Relaxed point defects in MgGeN2 (Pna21)

Each is one defect in a periodic cell, named by the atoms that it adds and removes. Nearby atoms may have rearranged, and its site needn't be the most stable one. Unless it was free, the lattice is the bulk crystal's, which may come from another functional.

One N vacancy (Ge16Mg16N31, net moment 1 μB), relaxed in r2SCANh:
63
Lattice="-5.4836 -6.59 5.1552 0 -13.18 0 5.4836 6.59 5.1552" pbc="T T T"
N 0.312 -9.238 1.892
N 0.33 -2.58 1.903
N 0.551 -5.639 2.097
N -2.181 -4.245 2.086
Ge -0.461 -10.812 2.579
Mg 2.261 -9.106 2.576
Mg -0.46 -7.431 2.561
Ge 2.337 -5.766 2.616
Ge -0.4 -4.123 2.62
Mg 2.293 -2.493 2.575
Mg -0.48 -0.809 2.587
Ge 2.305 0.772 2.561
N -3.083 -12.484 4.473
N -0.328 -10.6 4.459
N -3.043 -5.893 4.479
N 2.415 -5.887 4.469
N -0.322 -3.989 4.47
N 2.417 0.688 4.452
N -0.535 -7.552 4.648
N -3.29 -15.53 4.672
N -3.296 -8.928 4.675
N 2.203 -8.933 4.673
N 2.187 -2.343 4.667
N 4.938 -0.957 4.689
N -0.549 -0.931 4.662
N 4.946 5.668 4.721
Mg -4.992 -18.936 5.084
Mg -2.277 -10.7 5.135
Mg 3.207 2.472 5.129
Ge -5.076 -15.653 5.206
Ge -2.344 -14.007 5.195
Mg -5.027 -12.363 5.159
Mg 0.478 -12.357 5.177
Ge -5.071 -9.051 5.206
Ge 0.41 -9.069 5.178
Ge -2.307 -7.437 5.199
Ge 3.139 -7.411 5.203
Mg 0.459 -5.781 5.152
Mg -2.262 -4.106 5.171
Mg 3.191 -4.102 5.172
Ge 0.406 -2.457 5.194
Ge 3.145 -0.832 5.19
N 0.348 -9.2 7.038
N -2.331 -7.348 7.043
N 0.301 -2.58 7.044
N 3.071 -0.698 7.045
N -2.426 -13.894 7.05
N 3.07 -7.271 7.055
N -2.185 -10.848 7.24
N 0.558 -12.239 7.279
N 0.531 -5.649 7.251
N -2.188 -4.262 7.254
N 3.182 -4.196 7.265
Mg 2.288 -9.075 7.728
Mg 2.242 -2.449 7.743
Mg -0.483 -0.813 7.747
Ge -0.404 -10.714 7.766
Mg -0.432 -7.42 7.752
Ge 2.307 -5.744 7.776
Ge -0.411 -4.126 7.77
Ge 2.355 0.83 7.774
N -0.334 -10.585 9.626
N -0.322 -3.982 9.626
